Relaxed structures from a DFT study of the Mo vacancy on Al/Mo-terminated A15 Mo3Al(100)

They can include metastable forms and reference structures, such as a clean host or a free molecule. Learned potentials proposed many of the starting structures, and made any amorphous part.

A slab (Al16Mo47), relaxed in r2SCAN with the first 20 atoms held:
63
Lattice="9.8923 0 0 0 9.8923 0 0 0 24" pbc="T T F"
Mo 0 2.473 6.5
Mo 4.946 2.473 6.5
Mo 0 7.419 6.5
Mo 4.946 7.419 6.5
Mo 1.236 0 7.736
Mo 3.71 0 7.736
Mo 6.183 0 7.736
Mo 8.656 0 7.736
Al 2.473 2.473 7.736
Al 7.419 2.473 7.736
Mo 1.236 4.946 7.736
Mo 3.71 4.946 7.736
Mo 6.183 4.946 7.736
Mo 8.656 4.946 7.736
Al 2.473 7.419 7.736
Al 7.419 7.419 7.736
Mo 0 2.473 8.973
Mo 4.946 2.473 8.973
Mo 0 7.419 8.973
Mo 4.946 7.419 8.973
Al 0.005 0.004 10.174
Al 4.942 0.004 10.174
Mo 2.473 1.241 10.179
Mo 7.419 1.23 10.166
Mo 2.473 3.703 10.205
Mo 7.419 3.714 10.172
Al -0.001 4.945 10.183
Al 4.947 4.944 10.183
Mo 2.473 6.176 10.165
Mo 7.419 6.177 10.173
Mo 2.473 8.661 10.181
Mo 7.419 8.66 10.167
Mo 0.017 2.472 11.493
Mo 4.929 2.472 11.493
Mo 0.004 7.423 11.482
Mo 4.942 7.423 11.482
Al 7.419 2.457 12.605
Al 2.473 7.366 12.609
Al 7.419 7.411 12.612
Mo 1.224 9.846 12.642
Mo 3.722 9.847 12.642
Mo 6.183 9.877 12.622
Mo 8.656 9.877 12.622
Al 2.473 2.409 12.711
Mo 1.226 4.927 12.653
Mo 3.72 4.927 12.653
Mo 6.173 4.937 12.652
Mo 8.666 4.937 12.652
Mo 4.982 2.516 13.976
Mo 9.856 2.517 13.976
Mo 0.002 7.406 14.004
Mo 4.945 7.404 14.004
Mo 2.471 8.835 14.766
Mo 7.418 1.19 14.939
Mo 7.42 3.704 14.944
Mo 2.473 3.879 14.902
Mo 7.419 6.143 14.94
Mo 7.419 8.651 14.95
Mo 2.474 6.184 14.991
Al 9.854 -0.001 15.117
Al 4.982 9.89 15.116
Al 4.968 4.96 15.22
Al 9.871 4.962 15.22

A slab (Al16Mo47), relaxed in r2SCAN with the first 20 atoms held:
63
Lattice="9.8923 0 0 0 9.8923 0 0 0 24" pbc="T T F"
Mo 0 2.473 6.5
Mo 4.946 2.473 6.5
Mo 0 7.419 6.5
Mo 4.946 7.419 6.5
Mo 1.236 0 7.736
Mo 3.71 0 7.736
Mo 6.183 0 7.736
Mo 8.656 0 7.736
Al 2.473 2.473 7.736
Al 7.419 2.473 7.736
Mo 1.236 4.946 7.736
Mo 3.71 4.946 7.736
Mo 6.183 4.946 7.736
Mo 8.656 4.946 7.736
Al 2.473 7.419 7.736
Al 7.419 7.419 7.736
Mo 0 2.473 8.973
Mo 4.946 2.473 8.973
Mo 0 7.419 8.973
Mo 4.946 7.419 8.973
Al 0.001 0.011 10.168
Al 4.947 0.003 10.174
Mo 2.481 1.241 10.174
Mo 7.412 1.241 10.175
Mo 2.48 3.706 10.2
Mo 7.412 3.706 10.201
Al 0 4.947 10.183
Al 4.946 4.941 10.198
Mo 2.478 6.177 10.171
Mo 7.414 6.177 10.171
Mo 2.474 8.66 10.178
Mo 7.419 8.66 10.178
Mo -0.001 2.467 11.433
Mo 4.946 2.468 11.507
Mo 4.946 7.41 11.486
Mo 0 7.451 11.475
Al 2.472 7.372 12.606
Al 7.421 7.371 12.605
Mo 3.714 9.838 12.634
Mo 6.178 9.837 12.637
Mo 1.236 9.855 12.63
Mo 8.656 9.856 12.628
Al 2.485 2.416 12.694
Al 7.407 2.415 12.695
Mo 1.226 4.931 12.665
Mo 3.72 4.926 12.693
Mo 6.172 4.926 12.693
Mo 8.666 4.93 12.665
Mo 4.945 2.473 13.95
Mo -0.001 2.59 13.936
Mo 4.945 7.295 14.016
Mo 0 7.565 14.007
Mo 2.391 8.762 14.815
Mo 7.49 8.759 14.816
Mo 2.33 3.792 14.97
Mo 7.563 3.793 14.97
Mo 2.548 6.218 14.991
Mo 7.344 6.219 14.992
Al 4.941 9.783 15.048
Al 9.886 0.188 15.139
Al 0 5.197 15.216
Al 4.946 4.837 15.269
Mo 9.891 2.802 16.198

A slab (Al16Mo47), relaxed in r2SCAN with the first 20 atoms held:
63
Lattice="9.8923 0 0 0 9.8923 0 0 0 24" pbc="T T F"
Mo 0 2.473 6.5
Mo 4.946 2.473 6.5
Mo 0 7.419 6.5
Mo 4.946 7.419 6.5
Mo 1.236 0 7.736
Mo 3.71 0 7.736
Mo 6.183 0 7.736
Mo 8.656 0 7.736
Al 2.473 2.473 7.736
Al 7.419 2.473 7.736
Mo 1.236 4.946 7.736
Mo 3.71 4.946 7.736
Mo 6.183 4.946 7.736
Mo 8.656 4.946 7.736
Al 2.473 7.419 7.736
Al 7.419 7.419 7.736
Mo 0 2.473 8.973
Mo 4.946 2.473 8.973
Mo 0 7.419 8.973
Mo 4.946 7.419 8.973
Al 0 0.019 10.172
Al 4.946 -0.001 10.182
Mo 2.481 1.232 10.174
Mo 7.412 1.232 10.174
Mo 2.481 3.714 10.174
Mo 7.412 3.714 10.174
Al 0 4.928 10.172
Al 4.946 4.947 10.182
Mo 2.474 6.18 10.169
Mo 7.419 6.18 10.169
Mo 2.474 8.659 10.169
Mo 7.419 8.659 10.169
Mo 0 2.475 11.535
Mo 4.946 2.473 11.477
Mo 0 7.42 11.474
Mo 4.947 7.419 11.475
Mo 3.725 0.01 12.646
Mo 6.168 0.01 12.646
Al 2.445 2.472 12.621
Al 7.448 2.472 12.621
Mo 3.725 4.937 12.646
Mo 6.168 4.937 12.647
Mo 1.227 4.956 12.617
Mo 8.666 4.955 12.617
Al 2.473 7.419 12.614
Al 7.42 7.419 12.614
Mo 1.227 9.882 12.616
Mo 8.666 9.882 12.616
Mo 4.946 2.471 13.995
Mo 0.001 7.423 13.995
Mo 4.947 7.418 13.991
Mo 2.555 1.206 14.935
Mo 7.339 1.206 14.935
Mo 2.547 3.74 14.932
Mo 7.345 3.74 14.933
Mo 2.457 6.15 14.936
Mo 7.436 6.15 14.936
Mo 2.455 8.69 14.935
Mo 7.439 8.69 14.935
Al 0.001 0.044 15.106
Al 0 4.916 15.109
Al 4.946 4.957 15.217
Al 4.947 9.877 15.217
